Relaxed structures: Cu(111) on C-ended W2C(110) (ζ-Fe2N structure)

The metal film is strained to fit the substrate, and the learned potential PET-MAD placed it. DFT then relaxed the substrate's upper half and the film's two nearest planes, with the rest of the film rigid.

The substrate's slab alone (24 C and 48 W atoms), relaxed in r2SCAN+rVV10:
72
Lattice="0 -5.1952 0 15.3576 0 0 0 0 29.2469" pbc="T T F"
C 3.2 -4.058 5.502
C 10.879 -4.058 5.502
C 7.039 -3.735 5.5
C 14.717 -3.735 5.5
W 5.256 -4.722 5.756
W 12.934 -4.722 5.756
W 1.415 -3.071 5.757
W 9.094 -3.071 5.757
W 6.268 -2.126 6.526
W 13.947 -2.126 6.526
W 2.428 -0.471 6.526
W 10.107 -0.471 6.526
W 0.01 -4.768 7.279
W 7.689 -4.768 7.279
W 3.85 -3.025 7.279
W 11.529 -3.025 7.279
W 1.103 -2.272 8.242
W 8.781 -2.272 8.242
W 4.942 -0.327 8.243
W 12.62 -0.327 8.243
C 3.019 -1.313 8.284
C 6.859 -1.285 8.284
C 10.698 -1.313 8.284
C 14.537 -1.285 8.284
W 2.243 -4.761 9.183
W 9.921 -4.761 9.183
W 6.082 -3.032 9.183
W 13.761 -3.032 9.183
W 3.537 -2.176 10.085
W 11.216 -2.176 10.085
W 7.377 -0.422 10.085
W 15.056 -0.422 10.085
W 4.701 -4.753 11.025
W 12.38 -4.753 11.025
C 2.791 -3.893 11.03
C 6.63 -3.9 11.03
C 10.47 -3.893 11.03
C 14.309 -3.9 11.03
W 0.862 -3.04 11.025
W 8.541 -3.04 11.025
W 5.87 -2.195 12.017
W 13.548 -2.195 12.017
C 0.125 -1.329 11.958
C 3.964 -1.269 11.958
C 7.804 -1.329 11.958
C 11.643 -1.269 11.958
W 2.03 -0.403 12.017
W 9.709 -0.403 12.017
W 7.099 -4.777 12.895
W 14.777 -4.777 12.895
W 3.259 -3.017 12.895
W 10.938 -3.017 12.895
W 0.534 -2.228 13.841
W 8.213 -2.228 13.841
W 4.373 -0.37 13.841
W 12.052 -0.37 13.841
W 1.724 -4.733 14.611
W 9.402 -4.733 14.611
W 5.563 -3.06 14.611
W 13.242 -3.06 14.611
C 3.64 -3.889 14.904
C 7.479 -3.904 14.904
C 11.319 -3.889 14.904
C 15.158 -3.904 14.904
W 3.026 -2.021 15.45
W 10.705 -2.021 15.45
W 6.865 -0.578 15.45
W 14.544 -0.578 15.45
C 4.966 -1.384 15.752
C 12.645 -1.384 15.752
C 1.126 -1.214 15.752
C 8.805 -1.214 15.752

The strained film alone (56 Cu atoms), relaxed in r2SCAN+rVV10:
56
Lattice="0 -5.1952 0 15.3576 0 0 0 0 29.2469" pbc="T T F"
Cu 3.467 -4.863 18.054
Cu 14.437 -4.492 18.054
Cu 10.049 -4.121 18.054
Cu 5.661 -3.75 18.054
Cu 1.274 -3.379 18.054
Cu 12.243 -3.008 18.054
Cu 7.855 -2.637 18.054
Cu 3.467 -2.265 18.054
Cu 14.437 -1.894 18.054
Cu 10.049 -1.523 18.054
Cu 5.661 -1.152 18.054
Cu 1.274 -0.781 18.054
Cu 12.243 -0.41 18.054
Cu 7.855 -0.039 18.054
Cu 6.38 -5.027 20.058
Cu 1.993 -4.656 20.058
Cu 12.962 -4.285 20.058
Cu 8.574 -3.914 20.058
Cu 4.186 -3.543 20.058
Cu 15.156 -3.172 20.058
Cu 10.768 -2.801 20.058
Cu 6.38 -2.43 20.058
Cu 1.993 -2.059 20.058
Cu 12.962 -1.688 20.058
Cu 8.574 -1.317 20.058
Cu 4.186 -0.946 20.058
Cu 15.156 -0.574 20.058
Cu 10.768 -0.203 20.058
Cu 4.904 -4.825 22.078
Cu 0.516 -4.454 22.078
Cu 11.486 -4.083 22.078
Cu 7.098 -3.712 22.078
Cu 2.71 -3.341 22.078
Cu 13.68 -2.97 22.078
Cu 9.292 -2.599 22.078
Cu 4.904 -2.228 22.078
Cu 0.516 -1.857 22.078
Cu 11.486 -1.486 22.078
Cu 7.098 -1.115 22.078
Cu 2.71 -0.744 22.078
Cu 13.68 -0.372 22.078
Cu 9.292 -0.001 22.078
Cu 7.829 -5.073 24.134
Cu 3.441 -4.702 24.134
Cu 14.411 -4.331 24.134
Cu 10.023 -3.96 24.134
Cu 5.635 -3.589 24.134
Cu 1.247 -3.217 24.134
Cu 12.217 -2.846 24.134
Cu 7.829 -2.475 24.134
Cu 3.441 -2.104 24.134
Cu 14.411 -1.733 24.134
Cu 10.023 -1.362 24.134
Cu 5.635 -0.991 24.134
Cu 1.247 -0.62 24.134
Cu 12.217 -0.249 24.134
